Relaxed structures: P63/mmc WS2(0001) on Pm-3m KMgH3(110)

10 cells of WS2(0001) on 4 of KMgH3(110), with [1-100] along [1-10]; the film is strained by +2.4% and +0.4% in the plane and −0.1% along its normal. The learned potential PET-MAD placed the film on the substrate, for up to three pairs of terminations. DFT then relaxed up to 6 Å on each side of the interface, with the rest of the substrate held and the rest of the film rigid, and the same atoms of each slab alone.

The interface (84 H, 28 K, 28 Mg, 80 S and 40 W atoms), relaxed in r2SCAN+rVV10:
260
Lattice="0 5.6194 0 -15.8941 0 0 0 0 56" pbc="T T F"
H -13.909 4.112 6.505
H -9.935 4.112 6.505
H -5.962 4.112 6.505
H -1.988 4.112 6.505
K -11.922 5.52 7.528
K -7.949 5.52 7.528
K -3.975 5.52 7.528
K -0.002 5.52 7.528
H -11.924 2.632 7.854
H -7.95 2.632 7.854
H -3.977 2.632 7.854
H -0.004 2.632 7.854
Mg -13.908 2.913 7.867
Mg -9.934 2.913 7.867
Mg -5.961 2.913 7.867
Mg -1.987 2.913 7.867
H -13.91 1.316 9.045
H -9.937 1.316 9.045
H -5.963 1.316 9.045
H -1.99 1.316 9.045
H -13.91 4.159 9.281
H -9.936 4.159 9.281
H -5.963 4.159 9.281
H -1.989 4.159 9.281
Mg -13.908 5.608 10.54
Mg -9.934 5.608 10.54
Mg -5.961 5.608 10.54
Mg -1.987 5.608 10.54
H -11.922 0.005 10.558
H -7.949 0.005 10.558
H -3.975 0.005 10.558
H -0.002 0.005 10.558
K -11.922 2.779 10.579
K -7.949 2.779 10.579
K -3.975 2.779 10.579
K -0.002 2.779 10.579
H -13.907 1.405 11.96
H -9.934 1.405 11.96
H -5.96 1.405 11.96
H -1.987 1.405 11.96
H -13.907 4.215 11.96
H -9.934 4.215 11.96
H -5.96 4.215 11.96
H -1.987 4.215 11.96
K -11.921 0 13.365
K -7.947 0 13.365
K -3.974 0 13.365
K 0 0 13.365
Mg -13.907 2.81 13.365
H -11.921 2.81 13.365
Mg -9.934 2.81 13.365
H -7.947 2.81 13.365
Mg -5.96 2.81 13.365
H -3.974 2.81 13.365
Mg -1.987 2.81 13.365
H 0 2.81 13.365
H -13.907 1.405 14.77
H -9.934 1.405 14.77
H -5.96 1.405 14.77
H -1.987 1.405 14.77
H -13.907 4.215 14.77
H -9.934 4.215 14.77
H -5.96 4.215 14.77
H -1.987 4.215 14.77
Mg -13.907 0 16.175
H -11.921 0 16.175
Mg -9.934 0 16.175
H -7.947 0 16.175
Mg -5.96 0 16.175
H -3.974 0 16.175
Mg -1.987 0 16.175
H 0 0 16.175
K -11.921 2.81 16.175
K -7.947 2.81 16.175
K -3.974 2.81 16.175
K 0 2.81 16.175
H -13.907 1.405 17.58
H -9.934 1.405 17.58
H -5.96 1.405 17.58
H -1.987 1.405 17.58
H -13.907 4.215 17.58
H -9.934 4.215 17.58
H -5.96 4.215 17.58
H -1.987 4.215 17.58
K -11.921 0 18.985
K -7.947 0 18.985
K -3.974 0 18.985
K 0 0 18.985
Mg -13.907 2.81 18.985
H -11.921 2.81 18.985
Mg -9.934 2.81 18.985
H -7.947 2.81 18.985
Mg -5.96 2.81 18.985
H -3.974 2.81 18.985
Mg -1.987 2.81 18.985
H 0 2.81 18.985
H -5.963 4.237 20.342
H -1.983 4.238 20.341
H -13.902 1.419 20.414
H -9.936 1.419 20.415
H -5.964 1.422 20.409
H -1.982 1.422 20.409
H -13.903 4.229 20.351
H -9.936 4.228 20.352
K -11.92 2.786 21.743
H -15.887 0.012 21.789
H -11.918 0.005 21.791
H -7.952 0.01 21.79
Mg -5.964 0.002 21.795
H -3.973 0.021 21.785
Mg -1.981 0.003 21.795
K -7.938 2.789 21.75
K -3.971 2.795 21.752
K -0.007 2.791 21.751
Mg -13.901 5.61 21.797
Mg -9.936 5.608 21.798
H -13.91 4.14 23.021
H -9.928 4.141 23.026
H -5.952 4.139 22.991
H -1.991 4.139 22.987
H -13.911 1.308 23.321
H -9.926 1.303 23.323
H -5.957 1.349 23.309
H -1.985 1.354 23.309
Mg -13.891 2.913 24.445
Mg -9.942 2.905 24.442
H -11.918 2.628 24.5
Mg -5.965 2.973 24.469
Mg -1.98 2.982 24.473
H -7.941 2.665 24.554
H -3.97 2.698 24.599
H -0.001 2.673 24.566
K -3.978 5.605 24.698
K -15.833 5.572 24.78
K -8.005 5.565 24.801
K -11.909 5.54 24.875
H -5.985 4.363 25.633
H -1.967 4.391 25.618
H -9.972 4.146 25.744
H -13.853 4.171 25.73
S -13.465 0.253 27.948
S -10.258 0.255 27.943
S -11.863 3.036 27.942
S -7.072 0.231 27.982
S -3.91 0.212 28
S -0.751 0.226 27.988
S -15.068 3.019 27.975
S -8.653 3.023 27.967
S -5.486 3.001 28.005
S -2.334 2.998 28.009
W -13.451 2.108 29.512
W -10.269 2.11 29.506
W -7.089 2.088 29.549
W -15.037 4.897 29.506
W -11.859 4.913 29.475
W -8.681 4.901 29.499
W -5.502 4.879 29.534
W -2.323 4.877 29.538
W -3.912 2.072 29.571
W -0.736 2.084 29.556
S -13.438 0.229 31.042
S -10.278 0.232 31.037
S -11.858 3.06 31.045
S -7.104 0.208 31.073
S -3.914 0.193 31.093
S -0.722 0.203 31.079
S -15.026 3.043 31.075
S -8.693 3.047 31.067
S -5.508 3.026 31.104
S -2.319 3.024 31.107
S -13.445 2.08 34.185
S -10.267 2.08 34.185
S -7.088 2.08 34.185
S -3.909 2.08 34.185
S -0.73 2.08 34.185
S -15.035 4.889 34.185
S -11.856 4.889 34.185
S -8.677 4.889 34.185
S -5.498 4.889 34.185
S -2.32 4.889 34.185
W -13.445 0.211 35.734
W -10.266 0.211 35.734
W -7.088 0.211 35.734
W -3.909 0.211 35.734
W -0.73 0.211 35.734
W -15.035 3.02 35.734
W -11.856 3.02 35.734
W -8.677 3.02 35.734
W -5.498 3.02 35.734
W -2.319 3.02 35.734
S -13.446 2.08 37.284
S -10.267 2.08 37.284
S -7.088 2.08 37.284
S -3.909 2.08 37.284
S -0.73 2.08 37.284
S -15.035 4.889 37.284
S -11.856 4.889 37.284
S -8.677 4.889 37.284
S -5.498 4.889 37.284
S -2.32 4.889 37.284
S -13.445 0.212 40.386
S -10.267 0.212 40.386
S -7.088 0.212 40.386
S -3.909 0.212 40.386
S -0.73 0.212 40.386
S -15.035 3.022 40.386
S -11.856 3.022 40.386
S -8.677 3.022 40.386
S -5.498 3.022 40.386
S -2.32 3.022 40.386
W -13.445 2.081 41.936
W -10.267 2.081 41.936
W -7.088 2.081 41.936
W -3.909 2.081 41.936
W -0.73 2.081 41.936
W -15.035 4.891 41.936
W -11.856 4.891 41.936
W -8.677 4.891 41.936
W -5.498 4.891 41.936
W -2.32 4.891 41.936
S -13.445 0.212 43.486
S -10.267 0.212 43.486
S -7.088 0.212 43.486
S -3.909 0.212 43.486
S -0.73 0.212 43.486
S -15.035 3.022 43.486
S -11.856 3.022 43.486
S -8.677 3.022 43.486
S -5.498 3.022 43.486
S -2.32 3.022 43.486
S -13.445 2.084 46.541
S -10.267 2.084 46.541
S -7.088 2.084 46.541
S -3.909 2.084 46.541
S -0.73 2.084 46.541
S -15.035 4.894 46.541
S -11.856 4.894 46.541
S -8.677 4.894 46.541
S -5.498 4.894 46.541
S -2.319 4.894 46.541
W -13.446 0.215 48.09
W -10.267 0.215 48.09
W -7.088 0.215 48.09
W -3.909 0.215 48.09
W -0.731 0.215 48.09
W -15.035 3.024 48.09
W -11.856 3.024 48.09
W -8.678 3.024 48.09
W -5.499 3.024 48.09
W -2.32 3.024 48.09
S -13.444 2.083 49.64
S -10.265 2.083 49.64
S -7.087 2.083 49.64
S -3.908 2.083 49.64
S -0.729 2.083 49.64
S -15.034 4.893 49.64
S -11.855 4.893 49.64
S -8.676 4.893 49.64
S -5.497 4.893 49.64
S -2.318 4.893 49.64

The strained slab of P63/mmc WS2(0001) alone (80 S and 40 W atoms), relaxed in r2SCAN+rVV10:
120
Lattice="0 5.6194 0 -15.8941 0 0 0 0 35.84" pbc="T T F"
S -13.439 0.232 7.116
S -10.26 0.232 7.116
S -7.081 0.232 7.116
S -3.902 0.232 7.116
S -0.724 0.232 7.116
S -15.028 3.042 7.116
S -11.85 3.042 7.116
S -8.671 3.042 7.116
S -5.492 3.042 7.116
S -2.313 3.042 7.116
W -13.44 2.1 8.666
W -10.261 2.101 8.666
W -7.082 2.101 8.666
W -3.903 2.101 8.666
W -0.724 2.1 8.666
W -15.029 4.91 8.666
W -11.851 4.91 8.666
W -8.672 4.91 8.666
W -5.493 4.91 8.666
W -2.314 4.91 8.666
S -13.44 0.234 10.217
S -10.261 0.234 10.217
S -7.082 0.234 10.216
S -3.903 0.234 10.216
S -0.725 0.234 10.217
S -15.029 3.043 10.217
S -11.851 3.043 10.217
S -8.671 3.043 10.216
S -5.493 3.044 10.216
S -2.314 3.043 10.216
S -13.442 2.103 13.269
S -10.263 2.103 13.269
S -7.084 2.103 13.269
S -3.905 2.103 13.269
S -0.726 2.103 13.269
S -15.031 4.912 13.269
S -11.852 4.912 13.269
S -8.673 4.912 13.269
S -5.495 4.912 13.269
S -2.316 4.912 13.269
W -13.441 0.234 14.819
W -10.263 0.234 14.819
W -7.084 0.234 14.819
W -3.905 0.234 14.819
W -0.726 0.234 14.819
W -15.031 3.044 14.819
W -11.852 3.044 14.819
W -8.673 3.044 14.819
W -5.494 3.044 14.819
W -2.316 3.044 14.819
S -13.442 2.103 16.369
S -10.263 2.103 16.369
S -7.084 2.103 16.369
S -3.905 2.103 16.369
S -0.726 2.103 16.369
S -15.031 4.912 16.369
S -11.852 4.912 16.369
S -8.673 4.912 16.369
S -5.495 4.912 16.369
S -2.316 4.912 16.369
S -13.442 0.236 19.47
S -10.263 0.236 19.47
S -7.084 0.236 19.47
S -3.905 0.236 19.47
S -0.726 0.236 19.47
S -15.031 3.045 19.47
S -11.852 3.045 19.47
S -8.673 3.045 19.47
S -5.494 3.045 19.47
S -2.316 3.045 19.47
W -13.442 2.104 21.02
W -10.263 2.104 21.02
W -7.084 2.104 21.02
W -3.905 2.104 21.02
W -0.726 2.104 21.02
W -15.031 4.914 21.02
W -11.852 4.914 21.02
W -8.673 4.914 21.02
W -5.494 4.914 21.02
W -2.316 4.914 21.02
S -13.442 0.235 22.57
S -10.263 0.235 22.57
S -7.084 0.235 22.57
S -3.905 0.235 22.57
S -0.726 0.235 22.57
S -15.031 3.045 22.57
S -11.852 3.045 22.57
S -8.673 3.045 22.57
S -5.495 3.045 22.57
S -2.316 3.045 22.57
S -13.441 2.107 25.625
S -10.263 2.107 25.625
S -7.084 2.107 25.625
S -3.905 2.107 25.625
S -0.726 2.107 25.625
S -15.031 4.917 25.625
S -11.852 4.917 25.625
S -8.673 4.917 25.625
S -5.494 4.917 25.625
S -2.316 4.917 25.625
W -13.442 0.238 27.175
W -10.263 0.238 27.175
W -7.084 0.238 27.175
W -3.905 0.238 27.175
W -0.727 0.238 27.175
W -15.031 3.047 27.175
W -11.852 3.047 27.175
W -8.674 3.047 27.175
W -5.495 3.047 27.175
W -2.316 3.047 27.175
S -13.44 2.107 28.724
S -10.261 2.107 28.724
S -7.083 2.107 28.724
S -3.904 2.107 28.724
S -0.725 2.107 28.724
S -15.03 4.916 28.724
S -11.851 4.916 28.724
S -8.672 4.916 28.724
S -5.493 4.916 28.724
S -2.314 4.916 28.724
